TaNb5Ru6 (Immm)

The starting structure is a guess, made by putting other elements into another crystal's structure, and relaxing or resizing it with learned potentials.

How was it computed?
Structure relaxed by r2SCAN in our DFT code. Also run on that structure: the hybrid HSE06 (our DFT code). Relaxed separately: PBEsol (our DFT code) and the machine-learned potential MACE-MPA-0.

Computing times, on virtual CPUs of a shared AMD EPYC server
Method | k-points | One run
r2SCAN (our DFT code) | 8×8×8 | 73 s on 2 CPUs
r2SCAN (VASP) | 8×8×8 | not given
PBEsol (our DFT code) | 8×8×8 | 86 s on 1 CPU
r2SCAN+SOC (our DFT code) | 8×8×8 | 2.4 min on 6 CPUs
HSE06 (our DFT code) | 8×8×8 | 1.9 min on 16 CPUs
MACE-MPA-0 | n/a | under 1 s on 1 CPU
One run is the wall time to compute the 12-atom cell from scratch, at fixed geometry with those k-points, plus any analysis of its bands, orbitals and charges, which differs between methods.

HSE06 tends to make a metal's bands too wide and its moments too large, so a GGA is often nearer to measurement. The density of states is a broadened average over interpolated bands, and can be 20% or more from the value at the Fermi level itself.

Where are the atoms?
The crystal is orthorhombic (Immm). Its primitive cell in extended XYZ format, in Å:
12
Lattice="-4.3329 0 0 0 6.9054 0 2.1665 -3.4527 -6.3258" pbc="T T T"
Nb 0 3.453 0
Nb -2.166 3.453 -1.791
Nb 0 0 -4.535
Nb 0 3.453 -4.005
Nb -2.166 0 -2.321
Ru -2.166 5.429 0
Ru -2.166 1.476 0
Ru -2.166 -1.888 -4.204
Ru 0 5.341 -2.122
Ru -2.166 1.888 -4.204
Ru 0 1.565 -2.122
Ta 0 0 0

What does the calculation predict?
Property | r2SCAN | HSE06 | PBEsol | MACE-MPA-0
Formation energy (eV/atom) | −0.338 | n/a | −0.271 | −0.284
Volume per atom (Å³) | 15.77 | n/a | 15.48 | 16.15
Bulk modulus (GPa) | n/a | n/a | 257 | 236
Density of states within 0.4 eV of E_F (states/eV per atom) | 0.66 | 0.52 | 0.71 | n/a
Shear modulus (GPa) | n/a | n/a | 89 | 96
Debye temperature from elasticity (K) | n/a | n/a | 379 | 394
Highest phonon at Γ (cm⁻¹) | n/a | n/a | 242 | 219

It has no band gap in r2SCAN, and the states at the Fermi level are mainly Nb d and Ru d. It has none in HSE06 either.

What is known of its stability?
At 0 K, PBEsol finds no imaginary vibration at the zone centre.